Relaxed point defects in K3BiO3 (I-43m)

Each is one defect in a periodic cell, named by the atoms that it adds and removes. Nearby atoms may have rearranged, and its site needn't be the most stable one. Unless it was free, the lattice is the bulk crystal's, which may come from another functional.

N in place of one O atom (Bi8K24NO23, charge +1), loosely relaxed in r2SCAN:
56
Lattice="0 0 -10.6893 0 10.6893 0 10.6893 0 0" pbc="T T T"
K 4.021 6.662 -9.608
K 6.599 4.063 -9.548
K 4.282 1.3 -9.387
K 9.355 6.513 -9.354
O 3.61 9.356 -9.394
K 6.465 9.359 -9.429
O 7.014 1.398 -9.285
O 9.264 3.632 -9.27
O 1.383 7.091 -9.271
K 1.242 4.396 -9.246
Bi 9.085 1.565 -9.087
Bi 1.54 9.157 -9.149
O 3.87 3.914 -9.034
O 6.712 6.724 -8.974
O 1.421 9.325 -7.072
O 9.3 1.395 -7.018
Bi 3.805 3.778 -6.943
Bi 6.901 6.905 -6.9
K 1.329 1.307 -6.768
O 3.973 1.697 -6.795
O 6.771 8.986 -6.779
K 6.669 1.063 -6.654
O 8.975 6.721 -6.714
K 4.069 9.447 -6.719
O 1.742 3.942 -6.642
K 9.555 4.055 -6.599
K 1.134 6.673 -6.606
K 9.417 9.357 -6.478
K 4.234 1.01 -4.251
K 9.443 1.285 -4.245
K 1.36 9.353 -4.195
K 6.695 9.451 -4.076
O 6.81 1.673 -3.958
K 9.601 6.641 -4.024
O 4.008 8.891 -4.035
O 9.032 3.895 -3.862
K 1.19 3.984 -3.924
O 1.709 6.701 -3.933
Bi 6.945 3.755 -3.806
Bi 3.789 6.828 -3.792
O 9.351 9.324 -3.634
N 1.911 1.218 -2.939
O 3.066 1.334 -1.941
O 6.641 3.941 -1.745
O 3.934 6.732 -1.708
Bi 9.131 9.158 -1.564
O 9.266 7.095 -1.381
O 7.051 9.326 -1.426
K 4.127 9.412 -1.415
K 6.817 1.31 -1.317
K 1.273 6.566 -1.275
O 1.234 3.812 -1.2
K 3.956 4.023 -1.207
K 9.257 4.405 -1.243
K 6.602 6.682 -1.135
Bi 1.148 1.773 -1.007

N in place of one O atom (Bi8K24NO23, charge +3), loosely relaxed in r2SCAN:
56
Lattice="0 0 -10.6893 0 10.6893 0 10.6893 0 0" pbc="T T T"
O 9.788 2.571 -10.067
K 6.601 4.011 -9.553
K 4.052 6.674 -9.571
K 9.364 7.161 -9.4
K 6.345 9.296 -9.442
O 3.665 9.378 -9.382
K 4.295 1.322 -9.306
O 1.407 7.163 -9.306
O 6.967 1.387 -9.249
K 1.209 4.608 -9.182
Bi 1.602 9.215 -9.162
Bi 8.93 0.87 -9.016
O 3.806 3.936 -9.022
O 6.763 6.653 -9.014
O 9.227 1.426 -7.065
O 1.423 9.368 -7.088
K 1.268 1.36 -6.992
Bi 3.731 3.825 -6.921
Bi 6.937 6.881 -6.942
O 9.013 6.669 -6.799
O 6.822 8.969 -6.831
O 3.894 1.75 -6.728
K 4.084 9.443 -6.697
K 6.571 1.143 -6.59
O 1.658 3.969 -6.636
K 9.523 4.026 -6.603
K 1.141 6.707 -6.626
K 9.435 9.314 -6.385
K 9.309 1.329 -4.31
K 1.353 9.335 -4.3
K 4.178 1.028 -4.239
K 9.558 6.667 -4.081
K 6.688 9.47 -4.085
O 1.734 6.731 -3.96
O 3.973 8.987 -3.973
O 6.706 1.731 -3.926
O 8.986 3.933 -3.9
K 1.124 4.116 -3.937
Bi 6.887 3.813 -3.778
Bi 3.816 6.898 -3.821
O 9.368 9.375 -3.707
N 1.777 1.019 -2.438
O 2.881 1.054 -1.89
O 6.654 3.978 -1.704
O 3.993 6.737 -1.742
Bi 9.22 9.217 -1.644
O 9.351 7.161 -1.434
K 4.333 9.326 -1.357
O 7.155 9.376 -1.406
K 7.054 1.382 -1.301
K 9.27 4.47 -1.306
K 1.336 6.629 -1.309
O 1.258 3.745 -1.197
K 6.677 6.688 -1.161
K 3.983 4.128 -1.14
Bi 0.934 1.938 -0.338

N in place of one O atom (Bi8K24NO23, atomic moments summing to 0.7 μB), loosely relaxed in r2SCAN:
56
Lattice="0 0 -10.6893 0 10.6893 0 10.6893 0 0" pbc="T T T"
K 6.648 4.051 -9.551
K 4.047 6.654 -9.551
K 4.214 1.32 -9.363
K 1.313 4.215 -9.364
K 9.392 6.464 -9.398
K 6.463 9.394 -9.395
O 7.03 1.403 -9.297
O 9.295 3.629 -9.306
O 1.4 7.042 -9.297
O 3.633 9.302 -9.301
Bi 9.108 1.553 -9.145
Bi 1.556 9.119 -9.143
O 6.746 6.747 -8.988
O 3.959 3.966 -8.92
O 9.268 1.386 -7.071
O 1.387 9.279 -7.069
Bi 3.767 3.779 -6.851
Bi 6.909 6.904 -6.912
K 6.619 1.125 -6.656
O 3.927 1.7 -6.7
O 1.688 3.935 -6.704
K 9.557 4.031 -6.653
K 1.121 6.631 -6.655
O 8.985 6.738 -6.746
O 6.734 8.979 -6.743
K 4.03 9.557 -6.649
K 1.269 1.279 -6.527
K 9.382 9.385 -6.48
K 9.318 1.315 -4.269
K 1.311 9.323 -4.266
K 4.075 1.081 -4.011
O 6.713 1.731 -3.955
O 8.955 3.971 -3.964
K 1.079 4.076 -4.011
O 1.723 6.716 -3.95
K 9.551 6.656 -4.044
O 3.967 8.955 -3.96
K 6.653 9.55 -4.046
Bi 6.881 3.808 -3.776
Bi 3.801 6.883 -3.772
N 1.34 1.346 -3.581
O 9.302 9.306 -3.649
O 6.753 3.971 -1.699
O 3.964 6.754 -1.695
Bi 9.14 9.147 -1.572
O 3.684 1.449 -1.36
Bi 1.588 1.59 -1.446
O 1.444 3.686 -1.356
O 9.309 7.072 -1.398
O 7.063 9.313 -1.4
K 6.466 1.322 -1.299
K 9.405 4.207 -1.313
K 1.316 6.47 -1.295
K 4.207 9.407 -1.31
K 4.081 4.083 -1.075
K 6.665 6.668 -1.115

N in place of one O atom (Bi8K24NO23, charge +2, atomic moments summing to 0.7 μB), loosely relaxed in r2SCAN:
56
Lattice="0 0 -10.6893 0 10.6893 0 10.6893 0 0" pbc="T T T"
O 9.811 2.647 -9.99
K 6.618 3.999 -9.558
K 4.063 6.666 -9.583
K 9.396 7.082 -9.383
K 6.365 9.294 -9.437
O 3.674 9.365 -9.361
K 4.27 1.331 -9.342
O 1.429 7.132 -9.265
O 6.994 1.378 -9.235
K 1.244 4.51 -9.187
Bi 1.607 9.194 -9.146
Bi 8.991 0.928 -9.014
O 3.872 3.955 -8.984
O 6.791 6.641 -9.006
O 1.433 9.351 -7.068
O 9.26 1.413 -7.027
K 1.304 1.342 -6.944
Bi 3.774 3.812 -6.891
Bi 6.947 6.851 -6.93
O 9.025 6.654 -6.772
O 6.823 8.936 -6.817
O 3.941 1.731 -6.749
K 4.091 9.44 -6.689
K 6.612 1.104 -6.588
O 1.699 3.955 -6.615
K 9.561 4.01 -6.592
K 1.154 6.687 -6.599
K 9.438 9.31 -6.373
K 4.214 1.022 -4.242
K 9.408 1.325 -4.224
K 1.358 9.358 -4.223
K 6.69 9.456 -4.079
K 9.596 6.657 -4.042
O 3.985 8.958 -3.989
O 6.767 1.701 -3.922
O 8.998 3.938 -3.883
K 1.152 4.042 -3.883
O 1.72 6.724 -3.929
Bi 6.905 3.784 -3.778
Bi 3.799 6.88 -3.783
O 9.354 9.35 -3.68
N 1.748 1.237 -2.774
O 2.818 1.276 -2.047
O 6.628 3.96 -1.708
O 3.965 6.757 -1.704
Bi 9.161 9.201 -1.612
O 9.302 7.142 -1.408
K 4.219 9.402 -1.371
O 7.084 9.357 -1.419
K 7.038 1.364 -1.284
K 9.238 4.477 -1.272
K 1.309 6.616 -1.268
K 6.639 6.688 -1.152
O 1.22 3.877 -1.145
K 3.924 4.077 -1.148
Bi 0.851 1.943 -0.608

F in place of one O atom (Bi8FK24O23, charge -1), relaxed in r2SCAN:
56
Lattice="0 0 -10.6893 0 10.6893 0 10.6893 0 0" pbc="T T T"
K 6.657 4.064 -9.572
K 4.065 6.659 -9.571
K 9.415 6.461 -9.411
K 6.456 9.412 -9.411
K 4.268 1.348 -9.333
O 7.037 1.42 -9.331
O 9.282 3.68 -9.282
K 1.345 4.265 -9.337
O 1.421 7.039 -9.333
O 3.679 9.284 -9.282
Bi 9.125 1.594 -9.198
Bi 1.592 9.127 -9.2
O 6.771 6.768 -9.001
O 4.029 4.032 -8.888
O 9.281 1.383 -7.127
O 1.382 9.285 -7.129
K 1.342 1.345 -7.047
Bi 6.919 6.913 -6.925
Bi 3.829 3.835 -6.818
O 8.993 6.739 -6.752
O 6.738 8.987 -6.751
K 6.667 1.128 -6.666
O 4.019 1.761 -6.683
O 1.753 4.021 -6.687
K 1.127 6.67 -6.666
K 9.629 4.008 -6.63
K 4.007 9.63 -6.63
K 9.411 9.411 -6.478
F 1.297 1.297 -4.524
K 9.432 1.254 -4.176
K 1.253 9.434 -4.173
K 9.585 6.593 -4.057
K 6.592 9.582 -4.059
K 3.828 1.15 -3.958
O 6.713 1.673 -3.961
K 1.148 3.829 -3.96
O 8.979 3.896 -3.962
O 1.67 6.714 -3.96
O 3.896 8.973 -3.964
Bi 6.9 3.743 -3.8
Bi 3.741 6.895 -3.8
O 9.238 9.241 -3.657
O 6.71 3.927 -1.73
O 3.923 6.707 -1.729
Bi 9.08 9.082 -1.577
O 9.254 6.997 -1.423
O 6.995 9.255 -1.425
K 6.422 1.268 -1.317
O 3.658 1.368 -1.303
O 1.367 3.648 -1.306
K 9.385 4.151 -1.31
K 1.265 6.42 -1.316
K 4.152 9.384 -1.312
K 4.002 4.001 -1.072
K 6.616 6.618 -1.143
Bi 1.565 1.556 -0.821
